Relaxed point defects in KNbO3 (R3m)

Each is one defect in a periodic cell, named by the atoms that it adds and removes. Nearby atoms may have rearranged, and its site needn't be the most stable one. Unless it was free, the lattice is the bulk crystal's, which may come from another functional.

Zr in place of one Nb atom (K12Nb11O36Zr, charge +1), loosely relaxed in r2SCAN:
60
Lattice="-5.6803 6.559 -4.6568 2.8401 8.1988 4.6568 5.6803 6.559 -4.6568" pbc="T T T"
O 1.437 12.207 -7.075
O 0.189 14.799 -6.912
Zr -0.151 12.939 -5.889
Nb -2.842 8.156 -5.781
Nb 2.951 8.17 -5.705
O 1.028 14.594 -5.664
O -1.375 9.01 -4.785
O -4.22 9.012 -4.72
O 1.472 8.994 -4.709
K 2.868 11.44 -4.686
O 2.889 16.38 -4.72
O 1.426 18.813 -4.72
O 4.337 8.926 -4.593
O 0.115 11.453 -4.626
Nb 0.008 9.847 -3.498
Nb 5.735 10.005 -3.512
Nb -2.819 4.867 -3.416
Nb 2.957 14.838 -3.406
O 4.184 5.76 -2.529
K -2.704 8.21 -2.488
O 2.745 13.1 -2.544
O 1.39 15.539 -2.502
O -1.408 5.708 -2.402
O 1.392 5.712 -2.382
O 0.023 8.153 -2.409
O -1.389 10.616 -2.407
O 1.441 10.587 -2.377
O 4.298 10.661 -2.397
O 4.264 15.565 -2.358
K 2.851 17.998 -2.354
K 2.84 8.196 -2.321
K -0.017 13.104 -2.327
K 5.699 13.13 -2.336
Nb -0.006 6.642 -1.179
Nb 2.789 11.45 -1.168
Nb -2.825 11.482 -1.096
O 0.004 4.909 -0.069
O -1.523 7.346 -0.127
O 2.826 9.855 -0.071
O -1.395 12.282 -0.087
O 1.43 12.298 -0.107
O 4.232 12.342 -0.131
O 5.654 14.734 -0.099
O 0.027 14.752 -0.094
K 2.822 4.906 -0.01
O 4.158 7.335 -0.016
O 1.339 7.38 -0.037
K 0.031 9.845 -0.011
K 5.574 9.956 0.025
K -2.801 14.721 -0.022
K 2.833 14.742 -0.026
Nb 2.88 8.165 1.199
Nb 5.583 13.054 1.171
O 1.456 4.111 2.247
O 5.654 11.474 2.238
O 2.819 6.549 2.283
O 1.408 9.014 2.292
O 4.238 9.021 2.28
O 0.047 11.443 2.268
K 2.838 11.449 2.305

Zr in place of one Nb atom (K12Nb11O36Zr, charge +3), loosely relaxed in r2SCAN:
60
Lattice="-5.6803 6.559 -4.6568 2.8401 8.1988 4.6568 5.6803 6.559 -4.6568" pbc="T T T"
O 1.487 12.258 -7.153
Zr -0.007 12.959 -6.13
Nb 2.788 8.243 -5.683
O -1.465 8.98 -4.731
O 1.378 9.016 -4.707
O 4.231 9.046 -4.749
O -0.083 11.429 -4.715
K 2.82 11.489 -4.709
O 4.187 13.918 -4.734
O 1.34 13.968 -4.697
O 2.823 16.392 -4.732
O -0.046 14.145 -4.401
Nb -0.106 9.898 -3.515
Nb 5.726 9.86 -3.52
Nb 2.916 14.864 -3.436
O -2.764 13.106 -2.497
O -1.416 5.711 -2.41
O 1.351 5.713 -2.42
O 4.106 5.741 -2.438
K -2.859 8.189 -2.385
O -0.035 8.171 -2.382
K 2.783 8.206 -2.395
O 5.61 8.239 -2.439
O -1.457 10.609 -2.384
O 1.391 10.62 -2.394
O 4.243 10.67 -2.436
O 2.819 13.107 -2.42
K 5.653 13.117 -2.379
O 1.423 15.573 -2.41
O 4.267 15.601 -2.395
K 2.796 18.02 -2.386
K 0.003 13.021 -2.212
Nb 2.825 11.453 -1.288
Nb -0.031 6.599 -1.191
Nb -2.878 11.551 -1.168
Nb -0.015 16.323 -1.173
O 1.399 2.45 -0.095
O -0.029 4.939 -0.079
K 2.786 4.88 -0.064
O 1.496 7.342 -0.105
O 2.92 9.733 -0.12
K -0.02 9.839 -0.075
K 5.681 10.02 -0.1
O 1.437 12.228 -0.075
O -1.437 12.264 -0.09
O 4.213 12.288 -0.117
O 7.092 12.335 -0.113
O -0.013 14.729 -0.115
O 5.634 14.759 -0.104
K 2.802 14.748 -0.031
Nb 5.544 13.068 1.149
Nb 2.686 8.31 1.237
Nb 0.088 13.016 1.159
O 1.413 4.117 2.236
O 4.222 8.994 2.235
O -0.022 11.44 2.233
O 5.641 11.463 2.21
O 1.37 9.024 2.261
K 2.828 11.477 2.299
K 2.818 8.2 4.583

Zr in place of one Nb atom (K12Nb11O36Zr, charge +2, atomic moments summing to 0.9 μB), loosely relaxed in r2SCAN:
60
Lattice="-5.6803 6.559 -4.6568 2.8401 8.1988 4.6568 5.6803 6.559 -4.6568" pbc="T T T"
O 1.473 12.255 -7.159
Zr -0.026 12.931 -6.178
Nb 2.804 8.246 -5.674
O -1.459 8.994 -4.742
O 1.385 9.03 -4.713
O 4.243 9.037 -4.733
O -0.068 11.465 -4.697
K 2.828 11.486 -4.711
O 4.18 13.919 -4.734
O 1.306 13.969 -4.689
O 2.785 16.366 -4.737
O -0.024 14.157 -4.383
Nb -0.115 9.889 -3.52
Nb 5.736 9.869 -3.519
Nb 2.943 14.882 -3.419
O -2.758 13.097 -2.506
O -1.427 5.713 -2.408
O 1.342 5.712 -2.429
O 4.088 5.746 -2.442
K -2.854 8.19 -2.391
O -0.031 8.173 -2.389
K 2.779 8.208 -2.399
O 5.618 8.239 -2.394
O -1.459 10.604 -2.381
O 1.388 10.62 -2.394
O 4.244 10.674 -2.435
O 2.783 13.108 -2.441
K 5.658 13.117 -2.379
O 1.422 15.572 -2.411
O 4.281 15.608 -2.386
K 2.796 18.017 -2.379
K -0.007 13.015 -2.189
Nb 2.829 11.444 -1.308
Nb -0.028 6.604 -1.179
Nb -2.865 11.558 -1.164
Nb -0.02 16.318 -1.171
O 1.401 2.437 -0.087
O -0.024 4.93 -0.081
K 2.787 4.884 -0.062
O 1.489 7.34 -0.108
O 2.924 9.719 -0.132
K -0.02 9.833 -0.081
K 5.675 10.045 -0.093
O 1.442 12.217 -0.067
O -1.443 12.252 -0.074
O 4.203 12.301 -0.134
O 7.097 12.342 -0.111
O -0.005 14.729 -0.112
O 5.641 14.762 -0.107
K 2.8 14.75 -0.029
Nb 5.516 13.056 1.136
Nb 2.692 8.311 1.232
Nb 0.106 13.007 1.152
O 1.408 4.113 2.24
O 4.23 8.994 2.224
O -0.011 11.441 2.241
O 5.642 11.469 2.206
O 1.372 9.025 2.26
K 2.832 11.472 2.301
K 2.822 8.203 4.575

Zr in place of one Nb atom (K26Nb25O78Zr, charge -1), relaxed in r2SCAN:
130
Lattice="-2.8401 11.4782 -4.6568 -8.5204 -1.6398 -9.3135 -5.6803 6.559 9.3135" pbc="T T T"
O -9.931 8.997 -11.886
Zr -11.389 9.835 -10.602
O -8.536 3.275 -9.559
O -9.96 5.712 -9.521
O -11.389 8.116 -9.487
K -8.542 8.193 -9.457
O -12.867 10.689 -9.487
O -9.902 10.691 -9.489
Nb -8.569 1.65 -8.24
Nb -11.396 6.595 -8.237
Nb -8.578 11.454 -8.241
O -8.545 0.025 -7.241
O -9.965 2.463 -7.204
O -7.123 2.463 -7.213
O -11.391 4.891 -7.197
O -9.963 7.356 -7.182
O -7.131 7.368 -7.211
O -8.527 9.833 -7.183
O -12.814 12.303 -7.181
O -9.947 12.305 -7.181
K -8.553 4.918 -7.13
K -11.391 9.837 -7.13
K -5.703 9.832 -7.129
Nb -11.391 3.309 -5.906
Nb -5.715 3.272 -5.897
Nb -8.554 8.19 -5.898
Nb -11.378 13.118 -5.895
O -5.687 1.649 -4.865
O -9.961 4.091 -4.87
O -7.126 4.092 -4.88
O -4.287 4.104 -4.887
O -8.537 6.544 -4.87
O -12.809 9.012 -4.878
O -9.965 9.007 -4.879
O -7.129 8.997 -4.882
O -4.29 9.007 -4.884
O -11.38 11.468 -4.881
O -5.715 11.47 -4.874
O -15.637 13.931 -4.878
O -12.793 13.937 -4.88
K -8.548 1.643 -4.803
K -11.39 6.556 -4.806
K -5.703 6.554 -4.805
K -14.227 11.473 -4.812
K -8.547 11.471 -4.803
Nb -8.549 4.92 -3.565
Nb -2.872 4.916 -3.568
Nb -11.39 9.839 -3.563
Nb -5.713 9.815 -3.583
Nb -14.209 14.749 -3.575
O -9.961 5.731 -2.551
O -11.379 8.188 -2.555
O -12.804 10.648 -2.556
O -9.971 10.649 -2.552
O -7.135 10.644 -2.551
O -4.315 10.63 -2.575
O -14.209 13.106 -2.556
O -4.26 0.83 -2.545
K -11.387 3.274 -2.481
O -8.539 3.265 -2.55
K -5.705 3.27 -2.477
O -2.87 3.283 -2.547
O -12.8 5.736 -2.548
O -7.125 5.72 -2.544
O -4.291 5.733 -2.544
K -14.236 8.196 -2.472
K -8.549 8.192 -2.472
O -5.716 8.177 -2.544
K -2.872 8.19 -2.482
K -11.38 13.112 -2.471
O -8.547 13.107 -2.549
K -5.711 13.119 -2.48
O -12.792 15.573 -2.547
Nb -2.896 1.619 -1.255
Nb -11.393 6.559 -1.237
Nb -5.707 6.554 -1.236
Nb -14.235 11.485 -1.239
Nb -8.54 11.476 -1.239
O -7.127 2.455 -0.208
O -4.287 2.458 -0.211
O -1.448 2.465 -0.23
O -11.372 4.912 -0.227
O -5.713 4.903 -0.22
O -4.294 7.345 -0.204
O -12.797 7.379 -0.227
O -9.964 7.372 -0.221
O -7.129 7.37 -0.218
O -8.547 9.829 -0.222
O -12.808 12.295 -0.227
O -9.976 12.288 -0.229
O -7.152 12.294 -0.208
O -11.381 14.752 -0.222
K -8.545 4.918 -0.141
K -2.871 4.913 -0.143
K -11.388 9.838 -0.148
K -5.711 9.836 -0.146
K -8.536 14.757 -0.139
Nb -5.705 3.279 1.092
Nb -8.549 8.197 1.09
Nb -11.383 13.112 1.091
Nb -5.671 13.116 1.064
O -7.118 4.099 2.113
O -4.286 4.084 2.115
O -8.546 6.554 2.109
O -9.967 9.012 2.104
O -7.129 9.012 2.107
O -4.296 9 2.134
O -11.381 11.474 2.104
O -5.726 11.48 2.132
O -9.974 13.933 2.103
O -7.153 13.947 2.112
O -8.552 16.403 2.114
K -11.384 6.56 2.182
K -5.703 6.559 2.187
K -8.54 11.481 2.185
Nb -8.543 4.917 3.424
Nb -5.711 9.847 3.419
Nb -8.519 14.744 3.402
O -2.883 3.292 4.45
O -7.115 5.735 4.435
O -4.289 5.748 4.441
O -5.717 8.2 4.447
O -7.134 10.649 4.447
O -8.549 13.113 4.441
O -9.937 5.741 4.452
K -8.551 8.196 4.518
Nb -5.709 6.563 5.747
O -7.117 7.379 6.773
O -7.13 12.302 6.757
K -5.713 6.55 9.16
